Relaxed structures from a DFT study of RuAl (Pm-3m); in uniaxial strain normal to (110)

They can include metastable forms, forms that only their symmetry keeps from distorting, and reference structures, such as a clean host or a free molecule. Many lattices were held, and may come from another functional.

The crystal (RuAl), relaxed in r2SCAN with its uniaxial tensile strain held at 1.2% and no other strain:
{"group": "Cmmm", "cell": {"a": 4.216, "b": 4.266, "c": 2.981}, "sites": [["Al", "2c", 0, 0.5, 0.5], ["Ru", "2a", 0, 0, 0]]}

The crystal (RuAl), relaxed in r2SCAN with its uniaxial tensile strain held at 3% and no other strain:
{"group": "Cmmm", "cell": {"a": 4.216, "b": 4.342, "c": 2.981}, "sites": [["Al", "2c", 0, 0.5, 0.5], ["Ru", "2a", 0, 0, 0]]}

The crystal (RuAl), relaxed in r2SCAN with its uniaxial tensile strain held at 6% and no other strain:
{"group": "Cmmm", "cell": {"a": 4.216, "b": 4.469, "c": 2.981}, "sites": [["Al", "2c", 0, 0.5, 0.5], ["Ru", "2a", 0, 0, 0]]}

The crystal (RuAl), relaxed in r2SCAN with its uniaxial tensile strain held at 9% and no other strain:
{"group": "Cmmm", "cell": {"a": 4.216, "b": 4.595, "c": 2.981}, "sites": [["Al", "2c", 0, 0.5, 0.5], ["Ru", "2a", 0, 0, 0]]}

The crystal (RuAl), relaxed in r2SCAN with its uniaxial tensile strain held at 12% and no other strain:
{"group": "Cmmm", "cell": {"a": 4.216, "b": 4.722, "c": 2.981}, "sites": [["Al", "2c", 0, 0.5, 0.5], ["Ru", "2a", 0, 0, 0]]}

The crystal (RuAl), relaxed in r2SCAN with its uniaxial tensile strain held at 15% and no other strain:
{"group": "Cmmm", "cell": {"a": 4.216, "b": 4.848, "c": 2.981}, "sites": [["Al", "2c", 0, 0.5, 0.5], ["Ru", "2a", 0, 0, 0]]}

The crystal (RuAl), relaxed in r2SCAN with its uniaxial tensile strain held at 18% and no other strain:
{"group": "Cmmm", "cell": {"a": 4.216, "b": 4.975, "c": 2.981}, "sites": [["Al", "2c", 0, 0.5, 0.5], ["Ru", "2a", 0, 0, 0]]}

The crystal (RuAl), relaxed in r2SCAN with its uniaxial tensile strain held at 21% and no other strain:
{"group": "Cmmm", "cell": {"a": 4.216, "b": 5.101, "c": 2.981}, "sites": [["Al", "2c", 0, 0.5, 0.5], ["Ru", "2a", 0, 0, 0]]}

The crystal (RuAl), relaxed in r2SCAN with its uniaxial tensile strain held at 24% and no other strain:
{"group": "Cmmm", "cell": {"a": 4.216, "b": 5.227, "c": 2.981}, "sites": [["Al", "2c", 0, 0.5, 0.5], ["Ru", "2a", 0, 0, 0]]}

The crystal (RuAl), relaxed in r2SCAN with its uniaxial tensile strain held at 27% and no other strain:
{"group": "Cmmm", "cell": {"a": 4.216, "b": 5.354, "c": 2.981}, "sites": [["Al", "2c", 0, 0.5, 0.5], ["Ru", "2a", 0, 0, 0]]}

The crystal (RuAl), relaxed in r2SCAN with its uniaxial tensile strain held at 30% and no other strain:
{"group": "Cmmm", "cell": {"a": 4.216, "b": 5.48, "c": 2.981}, "sites": [["Al", "2c", 0, 0.5, 0.5], ["Ru", "2a", 0, 0, 0]]}

The crystal (RuAl), relaxed in r2SCAN with its uniaxial tensile strain held at 33% and no other strain:
{"group": "Cmmm", "cell": {"a": 4.216, "b": 5.607, "c": 2.981}, "sites": [["Al", "2c", 0, 0.5, 0.5], ["Ru", "2a", 0, 0, 0]]}

The crystal (RuAl), relaxed in PBEsol with its uniaxial tensile strain held at 1.2% and no other strain:
{"group": "Cmmm", "cell": {"a": 4.21, "b": 4.26, "c": 2.977}, "sites": [["Al", "2c", 0, 0.5, 0.5], ["Ru", "2a", 0, 0, 0]]}

The crystal (RuAl), relaxed in PBEsol with its uniaxial tensile strain held at 3% and no other strain:
{"group": "Cmmm", "cell": {"a": 4.21, "b": 4.336, "c": 2.977}, "sites": [["Al", "2c", 0, 0.5, 0.5], ["Ru", "2a", 0, 0, 0]]}

The crystal (RuAl), relaxed in PBEsol with its uniaxial tensile strain held at 6% and no other strain:
{"group": "Cmmm", "cell": {"a": 4.21, "b": 4.463, "c": 2.977}, "sites": [["Al", "2c", 0, 0.5, 0.5], ["Ru", "2a", 0, 0, 0]]}

The crystal (RuAl), relaxed in PBEsol with its uniaxial tensile strain held at 9% and no other strain:
{"group": "Cmmm", "cell": {"a": 4.21, "b": 4.589, "c": 2.977}, "sites": [["Al", "2c", 0, 0.5, 0.5], ["Ru", "2a", 0, 0, 0]]}

The crystal (RuAl), relaxed in PBEsol with its uniaxial tensile strain held at 12% and no other strain:
{"group": "Cmmm", "cell": {"a": 4.21, "b": 4.715, "c": 2.977}, "sites": [["Al", "2c", 0, 0.5, 0.5], ["Ru", "2a", 0, 0, 0]]}

The crystal (RuAl), relaxed in PBEsol with its uniaxial tensile strain held at 15% and no other strain:
{"group": "Cmmm", "cell": {"a": 4.21, "b": 4.841, "c": 2.977}, "sites": [["Al", "2c", 0, 0.5, 0.5], ["Ru", "2a", 0, 0, 0]]}

The crystal (RuAl), relaxed in PBEsol with its uniaxial tensile strain held at 18% and no other strain:
{"group": "Cmmm", "cell": {"a": 4.21, "b": 4.968, "c": 2.977}, "sites": [["Al", "2c", 0, 0.5, 0.5], ["Ru", "2a", 0, 0, 0]]}

The crystal (RuAl), relaxed in PBEsol with its uniaxial tensile strain held at 21% and no other strain:
{"group": "Cmmm", "cell": {"a": 4.21, "b": 5.094, "c": 2.977}, "sites": [["Al", "2c", 0, 0.5, 0.5], ["Ru", "2a", 0, 0, 0]]}

The crystal (RuAl), relaxed in PBEsol with its uniaxial tensile strain held at 24% and no other strain:
{"group": "Cmmm", "cell": {"a": 4.21, "b": 5.22, "c": 2.977}, "sites": [["Al", "2c", 0, 0.5, 0.5], ["Ru", "2a", 0, 0, 0]]}

The crystal (RuAl), relaxed in PBEsol with its uniaxial tensile strain held at 27% and no other strain:
{"group": "Cmmm", "cell": {"a": 4.21, "b": 5.347, "c": 2.977}, "sites": [["Al", "2c", 0, 0.5, 0.5], ["Ru", "2a", 0, 0, 0]]}

The crystal (RuAl), relaxed in PBEsol with its uniaxial tensile strain held at 30% and no other strain:
{"group": "Cmmm", "cell": {"a": 4.21, "b": 5.473, "c": 2.977}, "sites": [["Al", "2c", 0, 0.5, 0.5], ["Ru", "2a", 0, 0, 0]]}

The crystal (RuAl), relaxed in PBEsol with its uniaxial tensile strain held at 33% and no other strain:
{"group": "Cmmm", "cell": {"a": 4.21, "b": 5.599, "c": 2.977}, "sites": [["Al", "2c", 0, 0.5, 0.5], ["Ru", "2a", 0, 0, 0]]}

The crystal (RuAl), relaxed in RPBE with its uniaxial tensile strain held at 1.2% and no other strain:
{"group": "Cmmm", "cell": {"a": 4.272, "b": 4.323, "c": 3.02}, "sites": [["Al", "2c", 0, 0.5, 0.5], ["Ru", "2a", 0, 0, 0]]}

The crystal (RuAl), relaxed in RPBE with its uniaxial tensile strain held at 3% and no other strain:
{"group": "Cmmm", "cell": {"a": 4.272, "b": 4.4, "c": 3.02}, "sites": [["Al", "2c", 0, 0.5, 0.5], ["Ru", "2a", 0, 0, 0]]}

The crystal (RuAl), relaxed in RPBE with its uniaxial tensile strain held at 6% and no other strain:
{"group": "Cmmm", "cell": {"a": 4.272, "b": 4.528, "c": 3.02}, "sites": [["Al", "2c", 0, 0.5, 0.5], ["Ru", "2a", 0, 0, 0]]}

The crystal (RuAl), relaxed in RPBE with its uniaxial tensile strain held at 9% and no other strain:
{"group": "Cmmm", "cell": {"a": 4.272, "b": 4.656, "c": 3.02}, "sites": [["Al", "2c", 0, 0.5, 0.5], ["Ru", "2a", 0, 0, 0]]}

The crystal (RuAl), relaxed in RPBE with its uniaxial tensile strain held at 12% and no other strain:
{"group": "Cmmm", "cell": {"a": 4.272, "b": 4.784, "c": 3.02}, "sites": [["Al", "2c", 0, 0.5, 0.5], ["Ru", "2a", 0, 0, 0]]}

The crystal (RuAl), relaxed in RPBE with its uniaxial tensile strain held at 15% and no other strain:
{"group": "Cmmm", "cell": {"a": 4.272, "b": 4.912, "c": 3.02}, "sites": [["Al", "2c", 0, 0.5, 0.5], ["Ru", "2a", 0, 0, 0]]}

The crystal (RuAl), relaxed in RPBE with its uniaxial tensile strain held at 18% and no other strain:
{"group": "Cmmm", "cell": {"a": 4.272, "b": 5.04, "c": 3.02}, "sites": [["Al", "2c", 0, 0.5, 0.5], ["Ru", "2a", 0, 0, 0]]}

The crystal (RuAl), relaxed in RPBE with its uniaxial tensile strain held at 21% and no other strain:
{"group": "Cmmm", "cell": {"a": 4.272, "b": 5.169, "c": 3.02}, "sites": [["Al", "2c", 0, 0.5, 0.5], ["Ru", "2a", 0, 0, 0]]}

The crystal (RuAl), relaxed in RPBE with its uniaxial tensile strain held at 24% and no other strain:
{"group": "Cmmm", "cell": {"a": 4.272, "b": 5.297, "c": 3.02}, "sites": [["Al", "2c", 0, 0.5, 0.5], ["Ru", "2a", 0, 0, 0]]}

The crystal (RuAl), relaxed in RPBE with its uniaxial tensile strain held at 27% and no other strain:
{"group": "Cmmm", "cell": {"a": 4.272, "b": 5.425, "c": 3.02}, "sites": [["Al", "2c", 0, 0.5, 0.5], ["Ru", "2a", 0, 0, 0]]}

The crystal (RuAl), relaxed in RPBE with its uniaxial tensile strain held at 30% and no other strain:
{"group": "Cmmm", "cell": {"a": 4.272, "b": 5.553, "c": 3.02}, "sites": [["Al", "2c", 0, 0.5, 0.5], ["Ru", "2a", 0, 0, 0]]}
